Relaxed structures: Li2SrAg2P2

In Li2SrAg2P2, one P atom in 8 was replaced by Si, S or Sn. All runs used one cell of 28 atoms, in which the atoms and the lattice relaxed.

Li2SrAg2P2 (R-3m), relaxed in r2SCAN+SOC:
{"group": "R-3m", "cell": {"a": 4.362, "c": 23.578}, "sites": [["Ag", "6c", 0, 0, 0.4324], ["Li", "6c", 0, 0, 0.1401], ["P", "6c", 0, 0, 0.2478], ["Sr", "3a", 0, 0, 0]]}

Si substituting for P in Li2SrAg2P2 (R-3m), 1 in 8, relaxed in r2SCAN:
{"group": "R3m", "cell": {"a": 8.704, "c": 23.868}, "sites": [["Ag", "3a", 0, 0, 0.4328], ["Ag", "3a", 0, 0, 0.5688], ["Ag", "9b", 0.0007, 0.5003, 0.5666], ["Ag", "9b", 0.0044, 0.5022, 0.4314], ["Li", "3a", 0, 0, 0.1398], ["Li", "3a", 0, 0, 0.862], ["Li", "9b", 0.1674, 0.3348, 0.193], ["Li", "9b", 0.168, 0.336, 0.4744], ["P", "3a", 0, 0, 0.2467], ["P", "9b", 0.0004, 0.5002, 0.2482], ["P", "9b", 0.0015, 0.5008, 0.753], ["Si", "3a", 0, 0, 0.7525], ["Sr", "3a", 0, 0, 0.0002], ["Sr", "9b", 0.0021, 0.501, 0.9991]]}

Si substituting for P in Li2SrAg2P2 (R-3m), 1 in 8, relaxed in PBEsol:
{"group": "R3m", "cell": {"a": 8.602, "c": 23.577}, "sites": [["Ag", "3a", 0, 0, 0.4335], ["Ag", "3a", 0, 0, 0.5681], ["Ag", "9b", 0.0006, 0.5003, 0.5657], ["Ag", "9b", 0.0028, 0.5014, 0.4319], ["Li", "3a", 0, 0, 0.1403], ["Li", "3a", 0, 0, 0.8621], ["Li", "9b", 0.1676, 0.3351, 0.1926], ["Li", "9b", 0.1677, 0.3354, 0.4749], ["P", "3a", 0, 0, 0.2476], ["P", "9b", 0.0005, 0.5002, 0.2491], ["P", "9b", 0.0012, 0.5006, 0.7522], ["Si", "3a", 0, 0, 0.7524], ["Sr", "3a", 0, 0, 0.0001], ["Sr", "9b", 0.0029, 0.5014, 0.999]]}

Si substituting for P in Li2SrAg2P2 (R-3m), 1 in 8, relaxed in r2SCAN+SOC:
{"group": "R3m", "cell": {"a": 8.702, "c": 23.867}, "sites": [["Ag", "3a", 0, 0, 0.4313], ["Ag", "3a", 0, 0, 0.5673], ["Ag", "9b", 0.167, 0.3339, 0.7667], ["Ag", "9b", 0.1689, 0.3378, 0.902], ["Li", "3a", 0, 0, 0.138], ["Li", "3a", 0, 0, 0.8601], ["Li", "9b", 0.0015, 0.5008, 0.1403], ["Li", "9b", 0.0026, 0.5013, 0.8589], ["P", "3a", 0, 0, 0.7532], ["P", "9b", 0.1669, 0.3337, 0.0852], ["P", "9b", 0.1674, 0.3349, 0.5803], ["Si", "3a", 0, 0, 0.2474], ["Sr", "3a", 0, 0, 0.9998], ["Sr", "9b", 0.1677, 0.3354, 0.3342]]}

S substituting for P in Li2SrAg2P2 (R-3m), 1 in 8, relaxed in r2SCAN:
{"group": "R3m", "cell": {"a": 8.711, "c": 23.587}, "sites": [["Ag", "3a", 0, 0, 0.4324], ["Ag", "3a", 0, 0, 0.5656], ["Ag", "9b", "1/6", 0.3333, 0.8985], ["Ag", "9b", 0.1749, 0.3498, 0.7695], ["Li", "3a", 0, 0, 0.1451], ["Li", "3a", 0, 0, 0.8571], ["Li", "9b", 0.0107, 0.5054, 0.1419], ["Li", "9b", 0.1668, 0.3337, 0.1924], ["P", "3a", 0, 0, 0.2504], ["P", "9b", 0.1667, 0.3334, 0.5817], ["P", "9b", 0.1687, 0.3373, 0.0839], ["S", "3a", 0, 0, 0.7502], ["Sr", "3a", 0, 0, 0.9986], ["Sr", "9b", 0.0014, 0.5007, 0.9989]]}

S substituting for P in Li2SrAg2P2 (R-3m), 1 in 8, relaxed in PBEsol:
{"group": "R3m", "cell": {"a": 8.597, "c": 23.346}, "sites": [["Ag", "3a", 0, 0, 0.4326], ["Ag", "3a", 0, 0, 0.5654], ["Ag", "9b", 0.1667, 0.3334, 0.8988], ["Ag", "9b", 0.1733, 0.3466, 0.7694], ["Li", "3a", 0, 0, 0.1449], ["Li", "3a", 0, 0, 0.8568], ["Li", "9b", 0.0001, 0.5001, 0.8586], ["Li", "9b", 0.009, 0.5045, 0.1421], ["P", "3a", 0, 0, 0.251], ["P", "9b", 0.1667, 0.3334, 0.5824], ["P", "9b", 0.1683, 0.3367, 0.0831], ["S", "3a", 0, 0, 0.7498], ["Sr", "3a", 0, 0, 0.9989], ["Sr", "9b", 0.001, 0.5005, 0.9991]]}

S substituting for P in Li2SrAg2P2 (R-3m), 1 in 8, relaxed in r2SCAN+SOC:
{"group": "R3m", "cell": {"a": 8.708, "c": 23.588}, "sites": [["Ag", "3a", 0, 0, 0.4324], ["Ag", "3a", 0, 0, 0.5656], ["Ag", "9b", 0.1667, 0.3333, 0.8985], ["Ag", "9b", 0.1749, 0.3498, 0.7695], ["Li", "3a", 0, 0, 0.1452], ["Li", "3a", 0, 0, 0.857], ["Li", "9b", 0.0107, 0.5054, 0.1419], ["Li", "9b", 0.1669, 0.3337, 0.1924], ["P", "3a", 0, 0, 0.2504], ["P", "9b", 0.1667, 0.3334, 0.5817], ["P", "9b", 0.1687, 0.3373, 0.0839], ["S", "3a", 0, 0, 0.7501], ["Sr", "3a", 0, 0, 0.9986], ["Sr", "9b", 0.0014, 0.5007, 0.9989]]}

Sn substituting for P in Li2SrAg2P2 (R-3m), 1 in 8, relaxed in r2SCAN:
{"group": "R3m", "cell": {"a": 8.791, "c": 23.971}, "sites": [["Ag", "3a", 0, 0, 0.4328], ["Ag", "3a", 0, 0, 0.5704], ["Ag", "9b", 0.0005, 0.5003, 0.5654], ["Ag", "9b", 0.1738, 0.3476, 0.7658], ["Li", "3a", 0, 0, 0.1422], ["Li", "3a", 0, 0, 0.8654], ["Li", "9b", 0.0008, 0.5004, 0.1417], ["Li", "9b", 0.1689, 0.3378, 0.1928], ["P", "3a", 0, 0, 0.2468], ["P", "9b", 0.0001, 0.5, 0.2483], ["P", "9b", 0.1673, 0.3347, 0.0861], ["Sn", "3a", 0, 0, 0.7503], ["Sr", "3a", 0, 0, 0.9997], ["Sr", "9b", 0.009, 0.5045, 0.9972]]}

Sn substituting for P in Li2SrAg2P2 (R-3m), 1 in 8, relaxed in PBEsol:
{"group": "R3m", "cell": {"a": 8.685, "c": 23.674}, "sites": [["Ag", "3a", 0, 0, 0.4338], ["Ag", "3a", 0, 0, 0.5699], ["Ag", "9b", 0.0006, 0.5003, 0.5645], ["Ag", "9b", 0.1744, 0.3488, 0.7665], ["Li", "3a", 0, 0, 0.1428], ["Li", "3a", 0, 0, 0.8653], ["Li", "9b", 0.001, 0.5005, 0.1421], ["Li", "9b", 0.169, 0.338, 0.1924], ["P", "3a", 0, 0, 0.2476], ["P", "9b", 0.0002, 0.5001, 0.2493], ["P", "9b", 0.1675, 0.335, 0.0852], ["Sn", "3a", 0, 0, 0.7497], ["Sr", "3a", 0, 0, 0.9997], ["Sr", "9b", 0.0103, 0.5051, 0.9971]]}

Sn substituting for P in Li2SrAg2P2 (R-3m), 1 in 8, relaxed in r2SCAN+SOC:
{"group": "R3m", "cell": {"a": 8.788, "c": 23.97}, "sites": [["Ag", "3a", 0, 0, 0.4328], ["Ag", "3a", 0, 0, 0.5704], ["Ag", "9b", 0.0005, 0.5003, 0.5654], ["Ag", "9b", 0.1738, 0.3477, 0.7659], ["Li", "3a", 0, 0, 0.1422], ["Li", "3a", 0, 0, 0.8654], ["Li", "9b", 0.0008, 0.5004, 0.1417], ["Li", "9b", 0.1689, 0.3378, 0.1928], ["P", "3a", 0, 0, 0.2468], ["P", "9b", 0.0001, 0.5, 0.2483], ["P", "9b", 0.1673, 0.3347, 0.0861], ["Sn", "3a", 0, 0, 0.7503], ["Sr", "3a", 0, 0, 0.9997], ["Sr", "9b", 0.0089, 0.5045, 0.9972]]}
